Relaxed crystal structures

GdCd4O(BO3)3 (Cm), relaxed in r2SCAN:
{"group": "Cm", "cell": {"a": 7.934, "b": 15.711, "c": 3.528, "beta": 100.12}, "sites": [["Gd", "2a", 0.0018, 0, -0.0058], ["Cd", "4b", 0.1435, 0.3874, 0.336], ["Cd", "4b", 0.2677, 0.1842, 0.6394], ["B", "2a", 0.3752, 0, 0.7082], ["B", "4b", 0.4579, 0.3036, 0.091], ["O", "2a", 0.2011, 0, 0.5849], ["O", "2a", 0.8224, 0, 0.4209], ["O", "4b", 0.0968, 0.1435, 0.0736], ["O", "4b", 0.298, 0.3255, 0.8963], ["O", "4b", 0.4614, 0.0764, 0.7691], ["O", "4b", 0.4797, 0.232, 0.3158]]}

Cd2NiO2(OH)2 (R-3m), relaxed in r2SCAN:
{"group": "R-3m", "cell": {"a": 3.282, "c": 29.522}, "sites": [["Ni", "3a", 0, 0, 0], ["Cd", "6c", 0, 0, 0.4164], ["O", "6c", 0, 0, 0.2973], ["O", "6c", 0, 0, 0.1248], ["H", "6c", 0, 0, 0.1574]]}

LiTlCd2FeS4 (P3m1), relaxed in r2SCAN:
{"group": "P3m1", "cell": {"a": 4.059, "c": 14.509}, "sites": [["Tl", "1a", 0, 0, 0], ["S", "1b", "1/3", "2/3", 0.1599], ["Fe", "1c", "2/3", "1/3", 0.2037], ["S", "1c", "2/3", "1/3", 0.3649], ["Cd", "1b", "1/3", "2/3", 0.4286], ["Li", "1c", "2/3", "1/3", 0.6037], ["S", "1b", "1/3", "2/3", 0.6027], ["Cd", "1b", "1/3", "2/3", 0.7757], ["S", "1c", "2/3", "1/3", 0.8462]]}

NaLi2TlCd4Co2S8 (P-3m1), relaxed in r2SCAN:
{"group": "P-3m1", "cell": {"a": 4.028, "c": 28.158}, "sites": [["Na", "1a", 0, 0, 0], ["Tl", "1b", 0, 0, 0.5], ["S", "2d", "1/3", "2/3", 0.0652], ["Co", "2d", "2/3", "1/3", 0.0896], ["S", "2d", "2/3", "1/3", 0.1708], ["Cd", "2d", "1/3", "2/3", 0.2044], ["Li", "2d", "2/3", "1/3", 0.2949], ["S", "2d", "1/3", "2/3", 0.294], ["Cd", "2d", "1/3", "2/3", 0.3833], ["S", "2d", "2/3", "1/3", 0.4202]]}

Cd2Zn5FeSnS9 (Cm), relaxed in r2SCAN:
{"group": "Cm", "cell": {"a": 6.751, "b": 3.881, "c": 29.465, "beta": 90.25}, "sites": [["Sn", "2a", 0.3335, 0, 0.003], ["S", "2a", 0.0016, 0, 0.0535], ["Zn", "2a", 0.0024, 0, 0.1329], ["S", "2a", 0.3357, 0, 0.1575], ["Zn", "2a", 0.3342, 0, 0.2369], ["S", "2a", 0.6685, 0, 0.2621], ["Fe", "2a", 0.6561, 0, 0.3417], ["S", "2a", 0.9894, 0, 0.3656], ["Zn", "2a", 0.9864, 0, 0.4452], ["S", "2a", 0.3197, 0, 0.4701], ["Zn", "2a", 0.3211, 0, 0.5495], ["S", "2a", 0.6543, 0, 0.5744], ["Zn", "2a", 0.6565, 0, 0.6539], ["S", "2a", 0.3241, 0, 0.6792], ["Cd", "2a", 0.3259, 0, 0.7653], ["S", "2a", 0.9941, 0, 0.8016], ["Cd", "2a", 0.9961, 0, 0.8873], ["S", "2a", 0.6642, 0, 0.9258]]}

TlCuCd3Zn7Co2S13 (Cm), relaxed in r2SCAN:
{"group": "Cm", "cell": {"a": 6.695, "b": 3.867, "c": 43.164, "beta": 90.73}, "sites": [["Tl", "2a", 0, 0, 0], ["Cu", "2a", 0.087, 0, 0.4979], ["Cd", "2a", 0.3266, 0, 0.9199], ["Cd", "2a", 0.6224, 0, 0.5522], ["Cd", "2a", 0.6733, 0, 0.0801], ["Zn", "2a", 0.013, 0, 0.1563], ["Zn", "2a", 0.0278, 0, 0.3681], ["Zn", "2a", 0.3119, 0, 0.7031], ["Zn", "2a", 0.6884, 0, 0.2965], ["Zn", "2a", 0.6982, 0, 0.4403], ["Zn", "2a", 0.9732, 0, 0.6318], ["Zn", "2a", 0.987, 0, 0.8437], ["Co", "2a", 0.3485, 0, 0.2262], ["Co", "2a", 0.6524, 0, 0.7737], ["S", "2a", 0.0163, 0, 0.2105], ["S", "2a", 0.0309, 0, 0.4227], ["S", "2a", 0.3078, 0, 0.649], ["S", "2a", 0.3218, 0, 0.8612], ["S", "2a", 0.3378, 0, 0.0533], ["S", "2a", 0.3535, 0, 0.2795], ["S", "2a", 0.6469, 0, 0.7205], ["S", "2a", 0.6622, 0, 0.9467], ["S", "2a", 0.6782, 0, 0.1388], ["S", "2a", 0.6929, 0, 0.351], ["S", "2a", 0.7518, 0, 0.495], ["S", "2a", 0.9607, 0, 0.5778], ["S", "2a", 0.984, 0, 0.7895]]}

LiTlCd3Zn7Co2S13 (Cm), relaxed in r2SCAN:
{"group": "Cm", "cell": {"a": 6.722, "b": 3.888, "c": 42.984, "beta": 90.32}, "sites": [["Tl", "2a", 0.0022, 0, -0.0002], ["Li", "2a", 0.0382, 0, 0.4896], ["Cd", "2a", 0.332, 0, 0.92], ["Cd", "2a", 0.6465, 0, 0.5525], ["Cd", "2a", 0.6723, 0, 0.0799], ["Zn", "2a", 0.0086, 0, 0.1562], ["Zn", "2a", 0.0143, 0, 0.3686], ["Zn", "2a", 0.3265, 0, 0.7029], ["Zn", "2a", 0.6778, 0, 0.297], ["Zn", "2a", 0.6803, 0, 0.4411], ["Zn", "2a", 0.9906, 0, 0.6315], ["Zn", "2a", 0.9957, 0, 0.8437], ["Co", "2a", 0.3404, 0, 0.2265], ["Co", "2a", 0.664, 0, 0.7736], ["S", "2a", 0.0094, 0, 0.2108], ["S", "2a", 0.0141, 0, 0.4232], ["S", "2a", 0.3247, 0, 0.6487], ["S", "2a", 0.3299, 0, 0.8612], ["S", "2a", 0.3377, 0, 0.0536], ["S", "2a", 0.3435, 0, 0.28], ["S", "2a", 0.6608, 0, 0.7203], ["S", "2a", 0.6666, 0, 0.9467], ["S", "2a", 0.6744, 0, 0.1391], ["S", "2a", 0.68, 0, 0.3515], ["S", "2a", 0.7058, 0, 0.4948], ["S", "2a", 0.9833, 0, 0.5775], ["S", "2a", 0.995, 0, 0.7894]]}

Cd4Zn11Co2SnS18 (P3m1), relaxed in r2SCAN:
{"group": "P3m1", "cell": {"a": 3.872, "c": 58.117}, "sites": [["Sn", "1b", "1/3", "2/3", 0], ["S", "1a", 0, 0, 0.0258], ["Zn", "1a", 0, 0, 0.066], ["S", "1b", "1/3", "2/3", 0.0787], ["Zn", "1b", "1/3", "2/3", 0.1189], ["S", "1c", "2/3", "1/3", 0.1318], ["Cd", "1c", "2/3", "1/3", 0.1754], ["S", "1a", 0, 0, 0.194], ["Zn", "1a", 0, 0, 0.2339], ["S", "1b", "1/3", "2/3", 0.2467], ["Zn", "1b", "1/3", "2/3", 0.2869], ["S", "1c", "2/3", "1/3", 0.2998], ["Co", "1c", "2/3", "1/3", 0.3392], ["S", "1a", 0, 0, 0.351], ["Zn", "1a", 0, 0, 0.3912], ["S", "1b", "1/3", "2/3", 0.4041], ["Zn", "1b", "1/3", "2/3", 0.4442], ["S", "1c", "2/3", "1/3", 0.4572], ["Cd", "1c", "2/3", "1/3", 0.5007], ["S", "1a", 0, 0, 0.5193], ["Zn", "1a", 0, 0, 0.5593], ["S", "1b", "1/3", "2/3", 0.5721], ["Zn", "1b", "1/3", "2/3", 0.6122], ["S", "1c", "2/3", "1/3", 0.6251], ["Co", "1c", "2/3", "1/3", 0.6646], ["S", "1a", 0, 0, 0.6763], ["Zn", "1a", 0, 0, 0.7165], ["S", "1b", "1/3", "2/3", 0.7294], ["Zn", "1b", "1/3", "2/3", 0.7696], ["S", "1c", "2/3", "1/3", 0.7825], ["Cd", "1c", "2/3", "1/3", 0.826], ["S", "1b", "1/3", "2/3", 0.8446], ["Zn", "1b", "1/3", "2/3", 0.8846], ["S", "1a", 0, 0, 0.8975], ["Cd", "1a", 0, 0, 0.941], ["S", "1c", "2/3", "1/3", 0.9609]]}

Cd4Zn9Mn2Ge3S18 (P3m1), relaxed in r2SCAN:
{"group": "P3m1", "cell": {"a": 3.884, "c": 58.34}, "sites": [["Ge", "1c", "2/3", "1/3", 0], ["S", "1a", 0, 0, 0.0211], ["Zn", "1a", 0, 0, 0.0611], ["S", "1b", "1/3", "2/3", 0.0738], ["Cd", "1b", "1/3", "2/3", 0.1172], ["S", "1c", "2/3", "1/3", 0.1356], ["Zn", "1c", "2/3", "1/3", 0.1754], ["S", "1a", 0, 0, 0.188], ["Zn", "1a", 0, 0, 0.228], ["S", "1b", "1/3", "2/3", 0.241], ["Mn", "1b", "1/3", "2/3", 0.2824], ["S", "1c", "2/3", "1/3", 0.2968], ["Zn", "1c", "2/3", "1/3", 0.3368], ["S", "1a", 0, 0, 0.3496], ["Cd", "1a", 0, 0, 0.393], ["S", "1b", "1/3", "2/3", 0.4113], ["Zn", "1b", "1/3", "2/3", 0.4512], ["S", "1c", "2/3", "1/3", 0.4638], ["Zn", "1c", "2/3", "1/3", 0.5038], ["S", "1a", 0, 0, 0.5167], ["Mn", "1a", 0, 0, 0.5581], ["S", "1b", "1/3", "2/3", 0.5726], ["Zn", "1b", "1/3", "2/3", 0.6126], ["S", "1c", "2/3", "1/3", 0.6254], ["Cd", "1c", "2/3", "1/3", 0.6688], ["S", "1a", 0, 0, 0.6871], ["Zn", "1a", 0, 0, 0.7269], ["S", "1b", "1/3", "2/3", 0.7396], ["Zn", "1b", "1/3", "2/3", 0.7796], ["S", "1c", "2/3", "1/3", 0.7924], ["Cd", "1c", "2/3", "1/3", 0.8358], ["S", "1a", 0, 0, 0.8555], ["Ge", "1b", "1/3", "2/3", 0.8896], ["S", "1c", "2/3", "1/3", 0.9114], ["Ge", "1a", 0, 0, 0.9448], ["S", "1b", "1/3", "2/3", 0.9666]]}

LiTl3Lu2Cd3Zn3Mn2S13 (P3m1), relaxed in r2SCAN:
{"group": "P3m1", "cell": {"a": 3.96, "c": 45.765}, "sites": [["Tl", "1a", 0, 0, 0], ["S", "1b", "1/3", "2/3", 0.0494], ["Cd", "1c", "2/3", "1/3", 0.0733], ["S", "1c", "2/3", "1/3", 0.1286], ["Mn", "1a", 0, 0, 0.1457], ["S", "1a", 0, 0, 0.1985], ["Zn", "1b", "1/3", "2/3", 0.2141], ["S", "1b", "1/3", "2/3", 0.2649], ["Cd", "1c", "2/3", "1/3", 0.2868], ["S", "1c", "2/3", "1/3", 0.3418], ["Li", "1b", "1/3", "2/3", 0.3457], ["Zn", "1c", "2/3", "1/3", 0.3922], ["S", "1b", "1/3", "2/3", 0.4082], ["Zn", "1b", "1/3", "2/3", 0.4594], ["S", "1a", 0, 0, 0.4747], ["Mn", "1a", 0, 0, 0.5278], ["S", "1c", "2/3", "1/3", 0.5446], ["Cd", "1c", "2/3", "1/3", 0.6002], ["S", "1a", 0, 0, 0.6237], ["Tl", "1b", "1/3", "2/3", 0.6737], ["S", "1c", "2/3", "1/3", 0.7233], ["Lu", "1a", 0, 0, 0.755], ["S", "1b", "1/3", "2/3", 0.7865], ["Tl", "1c", "2/3", "1/3", 0.8369], ["S", "1a", 0, 0, 0.8865], ["Lu", "1b", "1/3", "2/3", 0.9183], ["S", "1c", "2/3", "1/3", 0.9497]]}

Tl3Lu2CuCd3Zn3Mn2S13 (Cm), relaxed in r2SCAN:
{"group": "Cm", "cell": {"a": 6.807, "b": 3.944, "c": 45.959, "beta": 89.3}, "sites": [["Tl", "2a", 0.6667, 0, 0], ["S", "2a", -0.0036, 0, 0.0494], ["Cd", "2a", 0.3284, 0, 0.0735], ["S", "2a", 0.3224, 0, 0.1286], ["Mn", "2a", 0.6517, 0, 0.146], ["S", "2a", 0.6479, 0, 0.1986], ["Zn", "2a", -0.0197, 0, 0.2144], ["S", "2a", -0.0263, 0, 0.265], ["Cd", "2a", 0.3041, 0, 0.2877], ["S", "2a", 0.4448, 0, 0.3411], ["Cu", "2a", 1.1129, 0, 0.3413], ["Zn", "2a", 0.3721, 0, 0.3919], ["S", "2a", 1.038, 0, 0.4081], ["Zn", "2a", 1.037, 0, 0.4592], ["S", "2a", 0.7019, 0, 0.4748], ["Mn", "2a", 0.6967, 0, 0.5275], ["S", "2a", 0.3645, 0, 0.5447], ["Cd", "2a", 0.3625, 0, 0.6], ["S", "2a", 0.6944, 0, 0.6239], ["Tl", "2a", 1.0241, 0, 0.6738], ["S", "2a", 0.3538, 0, 0.7234], ["Lu", "2a", 0.6848, 0, 0.7551], ["S", "2a", 1.0157, 0, 0.7867], ["Tl", "2a", 0.3454, 0, 0.8369], ["S", "2a", 0.675, 0, 0.8865], ["Lu", "2a", 1.006, 0, 0.9183], ["S", "2a", 0.3369, 0, 0.9499]]}

KLiTl3Lu3Cd3ZnMn2S13 (P3m1), relaxed in r2SCAN:
{"group": "P3m1", "cell": {"a": 3.985, "c": 46.778}, "sites": [["Tl", "1a", 0, 0, 0], ["S", "1b", "1/3", "2/3", 0.0481], ["Cd", "1c", "2/3", "1/3", 0.0711], ["S", "1c", "2/3", "1/3", 0.1253], ["Mn", "1a", 0, 0, 0.1416], ["S", "1a", 0, 0, 0.193], ["Cd", "1b", "1/3", "2/3", 0.2144], ["S", "1b", "1/3", "2/3", 0.2682], ["Li", "1a", 0, 0, 0.2724], ["Zn", "1b", "1/3", "2/3", 0.3174], ["S", "1a", 0, 0, 0.333], ["Mn", "1a", 0, 0, 0.3849], ["S", "1b", "1/3", "2/3", 0.401], ["Cd", "1b", "1/3", "2/3", 0.4554], ["S", "1c", "2/3", "1/3", 0.4781], ["Tl", "1a", 0, 0, 0.5269], ["S", "1b", "1/3", "2/3", 0.5753], ["Lu", "1c", "2/3", "1/3", 0.606], ["S", "1a", 0, 0, 0.6368], ["K", "1b", "1/3", "2/3", 0.6839], ["S", "1c", "2/3", "1/3", 0.7304], ["Lu", "1a", 0, 0, 0.7614], ["S", "1b", "1/3", "2/3", 0.7919], ["Tl", "1c", "2/3", "1/3", 0.8411], ["S", "1a", 0, 0, 0.8895], ["Lu", "1b", "1/3", "2/3", 0.9204], ["S", "1c", "2/3", "1/3", 0.9509]]}

Tl3LuCd4Zn6Mn2Sc2S18 (P-3m1), relaxed in r2SCAN:
{"group": "P-3m1", "cell": {"a": 3.898, "c": 61.521}, "sites": [["Lu", "1a", 0, 0, 0], ["S", "2d", "1/3", "2/3", 0.0234], ["Zn", "2d", "1/3", "2/3", 0.0613], ["S", "2d", "2/3", "1/3", 0.0732], ["Cd", "2d", "2/3", "1/3", 0.1144], ["S", "2c", 0, 0, 0.1315], ["Zn", "2c", 0, 0, 0.1693], ["S", "2d", "1/3", "2/3", 0.1811], ["Zn", "2d", "1/3", "2/3", 0.2191], ["S", "2d", "2/3", "1/3", 0.2312], ["Mn", "2d", "2/3", "1/3", 0.2705], ["S", "2c", 0, 0, 0.2839], ["Cd", "2c", 0, 0, 0.3251], ["S", "2d", "1/3", "2/3", 0.3435], ["Tl", "2d", "2/3", "1/3", 0.3808], ["S", "2c", 0, 0, 0.4181], ["Sc", "2d", "1/3", "2/3", 0.4404], ["S", "2d", "2/3", "1/3", 0.4626], ["Tl", "1b", 0, 0, 0.5]]}

Cd2NiO2(OH)2 (R-3m), relaxed in HSE06:
{"group": "R-3m", "cell": {"a": 3.286, "c": 29.948}, "sites": [["Ni", "3a", 0, 0, 0], ["Cd", "6c", 0, 0, 0.4158], ["O", "6c", 0, 0, 0.2972], ["O", "6c", 0, 0, 0.1232], ["H", "6c", 0, 0, 0.1552]]}

Tl3LuCd4Zn6Mn2Sc2S18 (P2/m), relaxed in r2SCAN:
{"group": "P2/m", "cell": {"a": 6.786, "b": 3.896, "c": 61.316, "beta": 90.35}, "sites": [["Lu", "1a", 0, 0, 0], ["Lu", "1e", 0.5, 0.5, 0], ["S", "2m", 0.3341, 0, 0.0233], ["S", "2n", 0.8342, 0.5, 0.0235], ["Zn", "2m", 0.3358, 0, 0.0613], ["Zn", "2n", 0.8358, 0.5, 0.0616], ["S", "2m", 0.6679, 0, 0.0735], ["S", "2n", 0.1705, 0.5, 0.0733], ["Mn", "2m", 0.6651, 0, 0.113], ["Mn", "2n", 0.1776, 0.5, 0.1127], ["S", "2m", 0.0041, 0, 0.1245], ["S", "2n", 0.5082, 0.5, 0.1278], ["Cd", "2m", -0.0024, 0, 0.1656], ["Zn", "2n", 0.508, 0.5, 0.1662], ["S", "2m", 0.3514, 0, 0.1779], ["S", "2n", 0.8201, 0.5, 0.1822], ["Cd", "2m", 0.3306, 0, 0.2189], ["Zn", "2n", 0.8327, 0.5, 0.2205], ["S", "2m", 0.6797, 0, 0.2326], ["S", "2n", 0.15, 0.5, 0.2352], ["Cd", "2m", 0.657, 0, 0.2737], ["Zn", "2n", 0.1624, 0.5, 0.2735], ["S", "2m", 0.011, 0, 0.2857], ["S", "2n", 0.4741, 0.5, 0.2896], ["Cd", "2m", -0.0031, 0, 0.3266], ["Zn", "2n", 0.4894, 0.5, 0.3279], ["S", "2m", 0.3427, 0, 0.3425], ["S", "2n", 0.8088, 0.5, 0.3427], ["Tl", "2m", 0.6629, 0, 0.38], ["Tl", "2n", 0.162, 0.5, 0.3811], ["S", "2m", -0.0021, 0, 0.4179], ["S", "2n", 0.495, 0.5, 0.418], ["Sc", "2m", 0.331, 0, 0.4403], ["Sc", "2n", 0.8307, 0.5, 0.4402], ["S", "2m", 0.6659, 0, 0.4625], ["S", "2n", 0.1646, 0.5, 0.4626], ["Tl", "1c", 0, 0, 0.5], ["Tl", "1h", 0.5, 0.5, 0.5]]}

Tl3LuMg2Cd4Zn6Sc2S18 (P-3m1), no spin, relaxed in r2SCAN:
{"group": "P-3m1", "cell": {"a": 3.888, "c": 61.131}, "sites": [["Lu", "1a", 0, 0, 0], ["S", "2d", "1/3", "2/3", 0.0242], ["Mg", "2d", "2/3", "1/3", 0.0574], ["S", "2c", 0, 0, 0.0724], ["Zn", "2c", 0, 0, 0.1106], ["S", "2d", "1/3", "2/3", 0.1228], ["Cd", "2d", "1/3", "2/3", 0.1642], ["S", "2d", "2/3", "1/3", 0.1816], ["Zn", "2d", "2/3", "1/3", 0.2198], ["S", "2d", "1/3", "2/3", 0.2318], ["Zn", "2d", "1/3", "2/3", 0.27], ["S", "2c", 0, 0, 0.2821], ["Cd", "2c", 0, 0, 0.3236], ["S", "2d", "2/3", "1/3", 0.3423], ["Tl", "2d", "1/3", "2/3", 0.3798], ["S", "2c", 0, 0, 0.4174], ["Sc", "2d", "2/3", "1/3", 0.4399], ["S", "2d", "1/3", "2/3", 0.4624], ["Tl", "1b", 0, 0, 0.5]]}
